Relaxed surfaces of Ti4Al7B24 (P6mm)

Miller indices refer to the conventional cell with roughly a = 6.0 Å, c = 9.8 Å. A slab's termination, or an adsorbate's site, needn't be the most stable one. Unless it was free, the lattice is the bulk crystal's, which may come from another functional.

A (0001) slab (14 Al, 48 B and 8 Ti atoms), relaxed in r2SCAN with the first 35 atoms held:
70
Lattice="5.9755 0 0 -2.9877 5.1749 0 0 0 32.6267" pbc="T T F"
Ti 2.988 0 12.248
Ti -1.494 2.587 12.248
Ti 1.494 2.587 12.248
Ti 0 0 12.311
B 1.494 0.863 13.906
B 4.482 0.863 13.906
B 0 1.725 13.906
B 2.988 1.725 13.876
B 0 3.45 13.876
B 2.988 3.45 13.906
B -1.494 4.312 13.906
B 1.494 4.312 13.906
Al 2.988 0 15.502
Al -1.494 2.587 15.502
Al 1.494 2.587 15.502
B 1.494 0.863 17.124
B 4.481 0.863 17.124
B 0 1.725 17.124
B 2.988 3.449 17.124
B -1.493 4.312 17.124
B 1.493 4.312 17.124
B 2.988 1.725 17.188
B 0 3.45 17.188
Al 0 0 18.668
Al 2.988 0 18.743
Al -1.494 2.587 18.743
Al 1.494 2.587 18.743
B 1.488 0.859 20.368
B 4.487 0.859 20.368
B 0 1.719 20.368
B 2.988 1.725 20.365
B 0 3.45 20.365
B 2.988 3.456 20.368
B -1.499 4.316 20.368
B 1.499 4.316 20.368
B 1.493 0.862 7.407
B 4.482 0.862 7.407
B 0 1.724 7.407
B 2.988 1.725 7.403
B 0 3.45 7.403
B 2.988 3.451 7.407
B -1.494 4.313 7.407
B 1.494 4.313 7.407
Al 0 0 8.891
Al 2.988 0 8.884
Al -1.494 2.587 8.884
Al 1.494 2.587 8.884
B 1.491 0.861 10.607
B 4.485 0.861 10.607
B 0 1.721 10.607
B 2.988 1.725 10.611
B 0 3.45 10.611
B 2.988 3.453 10.607
B -1.497 4.314 10.607
B 1.497 4.314 10.607
Ti 2.988 0 22.016
Ti -1.494 2.587 22.016
Ti 1.494 2.587 22.016
Ti 0 0 22.101
B 2.988 1.725 23.55
B 0 3.45 23.55
B 1.5 0.866 23.708
B 4.475 0.866 23.708
B 0 1.732 23.708
B 2.988 3.442 23.708
B -1.487 4.309 23.708
B 1.487 4.309 23.708
Al 2.988 0 25.242
Al -1.494 2.587 25.242
Al 1.494 2.587 25.242
